Relaxed structures: amorphous Hf53Sc47 oxynitride with 13% N

A learned potential made each cell by melting and quenching, and DFT then relaxed it at 0 K.

A cell of the glass, with its volume free (Hf20N8O55Sc18), relaxed in r2SCAN+rVV10:
101
Lattice="10.7145 0 0 0 10.7145 0 0 0 10.7145" pbc="T T T"
O 5.281 6.846 0.044
N 0.228 1.988 0.106
O 1.518 4.536 0.135
Hf 7.013 5.669 0.132
Sc 3.535 5.485 0.238
Hf 6.89 0.377 0.256
O 10.192 9.93 0.469
O 8.566 4.593 0.916
N 2.603 7.313 0.854
O 8.327 1.975 0.951
O 3.058 2.382 1.048
O 8.23 7.229 1.093
Hf 1.398 9.222 1.173
Hf 4.054 0.56 1.256
O 5.832 4.416 1.454
O 5.639 9.764 1.611
Hf 9.896 0.836 1.765
Sc 4.483 8.055 1.758
O 8.035 10.415 1.925
N 5.66 1.705 1.954
Sc 1.295 3.468 2
O 3.21 9.622 2.002
O 1.292 0.368 2.072
Hf 7.444 3.325 2.182
N 3.142 4.896 2.333
O 0.335 7.86 2.301
Sc 9.339 6.027 2.42
Sc 7.39 8.456 2.521
Hf 4.33 3.28 2.621
Hf 1.934 6.518 2.708
O 0.426 5.107 2.762
O 5.93 7.093 2.823
O 10.682 2.342 3.082
Sc 6.661 0.482 3.372
O 8.432 4.602 3.461
O 10.098 10.45 3.51
O 2.829 2.222 3.696
O 3.523 7.451 3.697
N 8.735 7.541 3.798
N 7.831 2.112 3.857
Hf 1.149 0.81 4.144
Hf 10.435 8.62 4.171
O 5.278 3.887 4.321
Sc 5.076 6.036 4.299
O 6.768 9.45 4.515
O 1.618 9.576 4.521
Sc 9.511 3.279 4.557
O 5.35 1.207 4.829
O 1.093 7.011 4.757
Hf 6.753 2.73 5.506
Hf 2.758 8.229 5.532
O 10.336 1.274 5.617
O 0.387 3.76 5.646
O 6.534 6.242 5.59
Hf 7.722 7.837 5.605
Sc 3.761 2.19 5.654
Sc 1.539 5.305 5.86
O 2.166 1.077 5.997
O 9.552 9.095 5.965
O 3.504 6.287 6.071
O 8.232 3.854 6.249
O 4.035 9.545 6.16
Sc 5.832 10.402 6.201
O 7.333 1.058 6.516
O 2.893 3.782 6.476
Sc 9.066 0.229 6.972
Hf 0.824 2.295 6.994
O 8.812 6.772 6.957
O 5.566 3.552 7.094
O 6.748 8.873 7.21
O 0.72 6.138 7.368
O 1.785 8.719 7.364
O 4.628 1.071 7.452
Sc 10.487 7.968 7.528
Hf 7.644 5.275 7.648
Hf 4.092 5.011 7.683
Sc 3.183 10.385 7.911
O 5.68 6.182 8.02
O 9.991 1.612 8.181
O 1.209 3.7 8.414
O 9.663 9.645 8.522
O 1.897 1.198 8.565
Hf 5.602 2.318 8.829
O 9.341 4.626 8.805
Hf 5.998 8.051 8.919
O 4.16 8.838 8.872
O 2.896 5.998 9.021
Hf 0.402 5.408 9.219
N 7.354 1.49 9.329
O 7.726 6.825 9.309
Sc 2.334 7.901 9.347
O 3.999 3.644 9.403
O 6.887 4.172 9.403
Sc 0.225 0.25 9.523
N 0.165 7.425 9.637
Sc 8.864 2.819 9.78
Hf 2.029 2.703 9.953
O 7.15 9.3 10.064
O 1.962 9.851 10.052
O 4.859 0.77 10.167
Sc 9.074 8.35 10.195

A cell of the glass, with its volume free (Hf20N8O55Sc18), relaxed in r2SCAN+rVV10:
101
Lattice="10.8375 0 0 0 10.8375 0 0 0 10.8375" pbc="T T T"
Hf 2.514 7.534 0.054
Hf 6.085 4.11 0.28
Hf 8.667 9.493 0.347
O 4.002 8.879 0.541
O 7.68 2.917 0.663
O 10.234 0.042 0.844
O 4.38 3.036 0.855
Sc 0.171 4.43 0.943
O 3.371 6.057 1.125
O 1.611 8.947 1.303
Sc 7.855 6.589 1.41
O 4.599 0.603 1.528
O 10.139 2.621 1.505
O 1.999 3.693 1.614
O 1.924 0.706 1.747
O 9.442 8.123 1.667
O 9.356 5.158 1.829
O 7.589 10.193 1.931
O 6.401 5.076 1.99
Sc 3.328 9.877 2.166
Hf 3.283 2.169 2.427
O 0.902 6.383 2.517
Hf 8.3 3.231 2.671
Hf 10.805 1.039 2.796
Sc 2.6 5.288 2.979
Sc 0.582 8.426 2.959
Hf 6.138 0.103 3.091
O 7.351 7.307 3.18
O 4.908 9.318 3.206
Sc 8.577 8.983 3.47
O 3.857 3.709 3.624
N 6.767 2.09 3.652
Hf 10.186 5.634 3.726
N 10.463 10.11 3.721
O 3.962 6.575 3.761
Sc 5.946 6 3.877
O 4.213 1.116 3.995
N 9.448 2.064 3.956
O 0.784 4.276 4.025
O 8.289 4.765 4.008
O 2.283 9.196 3.993
O 1.287 1.586 4.246
O 10.135 7.52 4.428
N 7.314 10.143 4.595
Hf 5.245 2.73 4.799
Hf 4.055 8.339 4.756
O 6.047 4.502 5.263
Sc 1.017 10.544 5.321
Sc 8.075 1.241 5.351
Hf 10.75 2.958 5.425
O 5.702 7.327 5.573
O 10.068 5.248 5.77
Sc 7.989 4.777 6.046
O 4.954 9.745 6.068
O 8.801 3.008 6.272
Hf 6.907 9.079 6.322
O 3.114 7.768 6.432
Hf 10.191 7.202 6.496
O 0.133 1.105 6.614
O 5.957 1.927 6.657
N 0.199 9.112 6.717
N 8.257 7.538 6.78
O 3.909 5.035 7.119
N 8.014 10.695 7.148
Sc 4.328 0.363 7.203
O 0.83 3.505 7.198
O 2.395 10.622 7.256
Sc 4.595 6.795 7.388
O 3.548 2.242 7.498
O 1.005 6.711 7.734
O 6.871 4.722 7.801
Hf 1.895 8.598 7.769
Hf 5.062 3.718 7.914
Sc 9.907 10.405 7.874
Hf 1.646 1.821 8.129
O 6.159 7.905 8.265
O 9.493 5.783 8.352
Hf 7.069 0.993 8.551
Hf 0.631 4.938 8.638
O 8.562 2.304 8.809
Hf 7.992 7.232 8.857
N 5.301 10.698 9.008
Sc 8.415 4.213 9.081
O 3.571 7.673 9.095
O 0.125 0.809 9.311
O 9.251 8.756 9.296
O 1.954 3.466 9.391
O 5.865 2.528 9.511
O 4.744 4.8 9.685
O 1.342 8.974 9.68
O 2.651 0.913 9.884
Sc 5.298 8.81 9.866
O 10.227 3.886 10.01
O 8.025 0.281 10.165
O 7.491 5.557 10.322
Sc 4.54 1.198 10.425
O 1.33 5.79 10.4
Sc 9.397 1.814 10.578
Sc 3.038 4.423 10.77
O 7.152 8.117 10.769
Hf 1.223 10.643 10.772

A cell of the glass, with its volume free (Hf20N8O55Sc18), relaxed in r2SCAN+rVV10:
101
Lattice="10.8522 0 0 0 10.8522 0 0 0 10.8522" pbc="T T T"
Sc 9.925 6.36 0.067
Hf 2.938 9.446 0.123
O 1.147 10.606 0.125
O 6.119 5.202 0.357
O 7.796 7.589 0.352
Sc 5.267 0.976 0.73
O 1.127 2.753 0.726
O 3.754 2.56 0.775
O 3.435 5.243 0.812
N 6.68 2.711 0.932
Sc 7.646 9.493 1.202
O 9.337 1.775 1.548
O 8.841 5.148 1.54
Sc 2.136 1.106 1.599
Hf 4.957 3.917 1.7
O 10.34 7.338 1.687
N 2.397 8.261 1.687
O 5.013 7.045 1.821
O 3.774 10.625 1.752
Hf 7.012 6.428 1.997
Hf 8.116 3.337 2.339
O 6.33 10.818 2.322
Sc 0.538 8.941 2.41
O 9.257 9.753 2.373
Hf 3.146 6.593 2.64
O 0.699 0.088 2.684
O 6.852 8.401 2.748
O 1.313 5.706 2.804
Sc 4.819 9.177 2.876
N 6.533 4.581 3.056
Hf 10.192 5.886 3.137
Sc 9.763 0.705 3.226
Sc 1.788 3.794 3.29
O 10.174 3.755 3.326
O 2.381 1.917 3.363
O 5.087 2.245 3.365
N 3.735 4.615 3.376
O 8.26 6.533 3.697
O 8.069 2.091 3.929
Sc 8.587 8.53 3.89
Hf 6.429 0.864 4.1
O 3.709 7.896 4.162
O 10.694 7.976 4.158
Hf 5.216 4.039 4.618
O 4.842 10.377 4.586
Sc 3.394 1.021 4.742
O 7.955 10.373 4.705
O 10.381 1.279 5.129
O 1.308 3.755 5.164
O 10.147 5.561 5.163
O 2.106 10.37 5.296
Hf 10.165 3.279 5.374
O 5.768 2.219 5.746
O 6.244 5.386 5.85
Sc 8.182 5.884 5.801
O 8.634 8.037 5.855
Hf 3.303 8.837 5.941
Sc 10.74 7.27 6.12
O 3.889 4.459 6.294
Sc 0.854 0.584 6.467
O 2.674 1.796 6.462
N 8.623 3.914 6.637
Hf 8.53 9.927 6.599
O 1.766 7.822 6.798
O 4.67 7.657 6.897
Hf 2.14 3.758 7.015
O 8.099 0.999 7.227
Hf 7.039 2.756 7.162
O 10.422 9.805 7.214
O 0.185 2.922 7.325
O 0.84 5.445 7.278
O 4.079 10.142 7.389
Hf 5.001 5.741 7.489
O 9.265 6.392 7.524
N 7.405 9.392 8.221
O 6.197 4.269 8.338
Hf 9.968 4.54 8.299
O 1.396 0.316 8.392
Sc 3.271 0.938 8.386
Sc 5.331 8.889 8.429
Hf 1.691 6.647 8.697
O 2.694 2.921 8.853
O 6.087 6.899 8.878
N 3.399 5.666 8.954
Sc 8.071 7.394 9.022
O 6.533 1.998 9.056
Hf 7.717 0.375 9.21
Hf 0.223 9.738 9.28
O 1.842 8.508 9.498
O 9.109 2.908 9.611
O 10.062 7.955 9.576
O 8.546 5.38 9.665
N 0.628 5.23 9.919
O 9.517 0.048 10
O 3.936 0.284 10.101
Hf 7.209 3.791 10.08
O 4.516 8.463 10.233
Hf 2.317 4.024 10.469
Sc 4.716 6.522 10.539
O 6.612 10.519 10.663
Sc 10.354 1.789 10.787

A cell of the glass, with its volume free (Hf21N9O54Sc17), relaxed in r2SCAN+rVV10:
101
Lattice="10.7104 0 0 0 10.7104 0 0 0 10.7104" pbc="T T T"
Hf 2.428 0.259 0.05
O 7.767 6.087 0.192
Sc 3.177 5.286 0.27
O 4.931 6.759 0.448
O 3.865 9.583 0.427
O 10.285 6.884 0.558
Sc 4.965 2.756 0.661
O 9.301 3.272 0.709
Sc 8.478 8.022 0.67
Sc 5.845 10.422 0.679
O 1.425 4.031 0.779
O 0.822 1.392 0.865
Hf 10.069 10.552 0.869
O 6.807 1.768 0.969
O 2.397 6.987 1.049
O 1.163 9.624 1.009
O 7.878 10.069 1.055
O 3.378 1.552 1.422
Sc 9.304 5.215 1.458
Sc 6.263 5.77 1.681
O 4.435 4.389 1.81
Hf 3.993 8.111 1.765
Hf 0.874 7.745 2.086
Sc 1.787 2.524 2.249
O 9.743 8.877 2.27
O 9.301 0.947 2.516
Hf 7.992 2.526 2.538
O 5.603 9.28 2.548
N 7.547 4.471 2.576
N 7.618 7.307 2.678
O 10.385 6.109 2.919
O 2.575 8.794 2.994
Sc 7.856 10.156 3.042
O 4.809 6.672 3.077
O 6.645 1.063 3.298
O 10.12 3.326 3.263
O 2.054 6.167 3.661
O 1.087 1.173 3.85
Sc 3.839 4.95 3.795
N 2.268 3.617 3.969
Hf 9.27 7.518 4.012
Sc 6.141 7.819 3.974
Hf 0.537 4.736 4.248
Sc 2.315 10.333 4.24
O 0.472 8.223 4.38
Hf 9.972 1.629 4.63
O 9.177 10.443 4.627
O 3.639 1.096 4.693
Sc 7.49 4.717 4.674
Sc 5.566 1.618 4.844
O 8.057 2.644 4.791
O 5.355 3.779 4.805
O 7.807 8.449 5.156
N 9.118 5.937 5.321
Hf 2.045 7.327 5.324
O 6.229 6.288 5.387
O 3.101 9.022 5.536
Hf 2.239 2.353 5.586
O 0.238 3.147 5.781
O 3.572 5.99 5.97
O 0.885 5.651 6.104
N 6.596 0.557 6.294
O 1.472 0.457 6.428
Hf 8.321 10.098 6.414
Sc 5.233 4.729 6.617
O 9.364 1.238 6.717
Hf 7.612 6.96 6.758
N 7.585 4.512 6.855
N 3.09 3.573 7.008
Hf 7.601 2.413 7.052
Hf 9.829 4.845 7.157
O 1.656 7.688 7.413
Hf 2.677 9.617 7.425
O 3.958 0.532 7.517
O 5.62 2.883 7.549
O 7.101 8.826 7.511
O 9.962 9.457 7.496
Hf 2.311 5.395 7.634
O 4.371 8.825 8.037
Sc 0.109 0.484 8.052
O 6.148 6.206 8.168
N 9.138 6.477 8.209
Hf 5.78 10.388 8.172
Hf 3.862 2.345 8.475
O 0.752 4.521 8.631
O 7.354 0.97 8.698
N 8.973 3.463 8.675
Sc 10.543 8.033 8.808
Hf 7.591 5.078 9.117
O 3.38 6.161 9.107
O 1.512 9.949 9.06
O 1.827 1.822 9.212
Sc 5.043 7.488 9.297
O 9.862 1.155 9.837
O 4.816 1.004 9.912
O 6.189 9.156 9.919
O 3.847 3.628 9.995
Hf 8.041 2.202 10.082
Hf 0.358 3.028 10.096
O 9.635 9.156 10.145
O 6.577 3.733 10.171

A cell of the glass, with its volume free (Hf20N8O55Sc18), relaxed in r2SCAN+rVV10:
101
Lattice="10.7595 0 0 0 10.7595 0 0 0 10.7595" pbc="T T T"
O 1.077 4.526 0.057
O 0.327 9.596 0.364
Hf 6.948 0.618 0.522
O 2.392 2.032 0.474
O 3.28 10.194 0.731
O 2.978 7.338 0.933
O 5.876 9.704 0.908
O 8.733 10.386 0.887
Sc 0.249 2.951 1.029
O 0.198 6.808 1.177
O 5.053 1.458 1.284
O 6.992 4.905 1.346
O 8.372 7.4 1.3
O 4.095 4.56 1.363
O 5.602 7.09 1.357
Sc 1.545 0.08 1.56
O 9.734 4.373 1.714
O 7.807 1.843 1.834
Hf 10.045 8.634 1.958
Hf 3.53 2.791 2.199
O 0.209 1.425 2.466
Hf 4.53 10.261 2.511
Sc 3.874 6.642 2.646
O 1.611 3.605 2.663
Sc 7.992 3.644 2.71
Hf 6.948 6.504 2.767
Sc 0.533 5.59 2.908
O 0.966 9.462 2.881
O 3.087 0.814 2.983
Sc 9.119 0.805 2.989
O 8.898 9.636 3.256
O 3.758 8.638 3.394
O 2.183 6.479 3.614
O 10.352 7.349 3.629
O 4.324 3.04 3.945
O 8.066 5.276 3.92
O 5.944 10.654 3.915
O 9.279 2.616 4.033
N 5.345 6.028 4.039
Hf 0.538 2.786 4.213
Sc 1.843 8.33 4.221
O 7.355 7.788 4.277
O 6.73 2.832 4.427
N 10.635 4.856 4.707
Sc 7.735 9.687 4.95
Sc 5.145 1.341 5.115
Hf 9.233 6.51 5.082
Hf 5.431 4.252 5.204
O 8.945 0.504 5.334
O 0.826 1.183 5.523
O 1.89 3.455 5.582
Hf 5.844 7.338 5.743
Sc 8.142 2.41 5.843
O 9.352 8.701 5.943
O 3.713 0.356 6.217
O 1.361 8.933 6.182
O 4.354 2.937 6.431
Hf 10.516 10.484 6.533
O 7.594 6.488 6.574
O 4.074 8.091 6.557
O 6.48 1.224 6.737
Hf 0.576 4.668 6.656
O 5.059 5.69 6.706
N 6.752 9.009 6.717
O 6.841 3.808 6.766
Hf 2.415 1.983 6.875
O 9.414 3.618 6.997
O 10.067 6.344 6.953
O 1.998 6.008 7.173
Hf 2.988 9.645 7.409
Hf 8.344 8.132 7.747
O 1.538 0.244 7.831
Sc 0.73 7.561 7.78
O 9.525 0.81 7.986
Sc 5.616 2.749 8.046
Hf 3.815 6.557 8.018
N 1.188 3.202 8.113
Sc 7.867 4.965 8.109
Sc 6.276 10.447 8.07
O 10.2 9.1 8.288
Sc 10.069 2.644 8.674
O 3.685 2.195 8.752
O 4.353 10.118 8.912
N 2.472 8 8.954
O 6.148 4.291 9.278
O 0.022 6.585 9.426
N 8.054 6.722 9.406
N 7.715 9.61 9.363
N 5.269 7.234 9.548
O 6.143 1.304 9.566
O 9.091 4.173 9.621
O 3.376 5.269 9.604
Sc 2.408 3.484 9.675
Hf 9.759 10.44 9.823
Sc 4.05 0.936 10.279
O 10.343 1.582 10.422
Sc 3.893 8.585 10.385
Hf 1.703 6.454 10.494
Hf 6.976 8.054 10.561
Hf 5.373 5.385 10.747
Hf 9.407 5.799 10.757

A cell of the glass, with its volume free (Hf20N8O55Sc18), relaxed in r2SCAN+rVV10:
101
Lattice="10.8928 0 0 0 10.8928 0 0 0 10.8928" pbc="T T T"
O 3.483 10.391 0.107
N 8.541 6.785 0.248
Sc 3.882 6.915 0.158
O 10.591 8.563 0.213
Sc 5.363 9.752 0.226
O 0.06 5.378 0.275
Hf 8.533 9.029 0.266
Sc 2.267 1.109 0.611
O 0.524 2.273 0.636
O 7.183 10.425 0.584
Hf 9.699 1.352 0.657
Sc 1.803 9.067 0.897
O 8.428 2.794 1.026
O 3.413 5.142 1.009
O 3.285 2.764 1.177
Sc 1.438 4.116 1.162
O 5.733 7.683 1.165
O 6.417 4.66 1.472
Hf 10.304 6.792 1.561
Hf 7.35 6.438 1.897
O 3.179 7.901 1.911
O 1.579 10.728 2.011
O 4.802 10.155 2.15
O 8.554 8.401 2.298
O 9.696 0.466 2.375
Sc 4.452 3.976 2.387
O 0.959 5.725 2.509
O 0.592 8.278 2.511
O 5.643 2.468 2.746
Sc 7.617 3.22 2.829
N 9.069 5.567 2.919
Hf 4.994 8.333 2.984
O 1.378 3.279 3.173
Sc 0.18 10.13 3.314
Sc 5.533 0.524 3.437
Sc 1.975 7.312 3.615
O 9.554 2.964 3.67
Hf 10.78 4.583 3.879
N 6.64 7.047 3.866
O 6.091 9.606 4.223
O 7.299 1.43 4.256
O 6.88 4.177 4.423
O 3.848 7.551 4.447
Hf 7.98 8.78 4.402
O 3.875 4.059 4.48
O 4.082 1.332 4.649
Hf 9.273 1.252 4.634
Hf 2.148 2.137 4.626
O 9.373 10.141 4.65
N 0.743 0.699 4.771
O 1.262 5.9 4.927
Hf 7.99 5.751 4.979
Sc 5.519 2.872 5.059
O 1.056 8.63 5.136
O 9.246 7.415 5.221
O 9.799 4.967 5.677
Sc 5.484 7.422 5.783
Hf 2.695 4.968 6.131
N 1.343 3.318 6.16
Sc 0.104 7.05 6.266
O 7.178 8.59 6.335
Hf 1.216 10.257 6.332
O 9.217 1.98 6.486
O 6.826 5.908 6.632
O 4.324 6.095 6.803
O 6.069 3.025 6.983
Sc 10.215 3.633 7.129
O 4.701 8.686 7.142
O 2.509 0.757 7.223
N 1.725 6.162 7.484
O 10.526 10.228 7.537
O 7.504 0.178 7.643
O 3.607 3.758 7.643
Hf 5.566 4.81 7.925
N 2.09 9.113 7.878
Hf 6.437 9.38 7.987
Hf 1.998 2.535 8.1
Hf 3.304 7.447 8.203
Hf 9.321 0.864 8.266
O 10.338 7.452 8.333
O 0.03 2.159 8.45
Sc 6.337 1.695 8.465
O 9.903 4.967 8.571
O 5.294 0.007 8.969
Hf 3.238 10.55 8.965
O 7.128 5.199 9.144
Sc 8.534 6.566 9.075
Hf 0.405 9.073 9.17
O 8.132 2.201 9.324
Hf 0.77 5.82 9.302
O 7.645 8.504 9.317
O 4.331 5.717 9.406
O 3.115 1.725 9.594
O 4.545 8.478 9.64
O 5.617 3.203 9.679
O 1.823 4.081 9.689
O 1.361 10.603 10.049
N 1.974 7.483 10.064
O 9.541 10.717 10.091
Sc 3.755 3.78 10.23
Sc 7.35 3.79 10.517
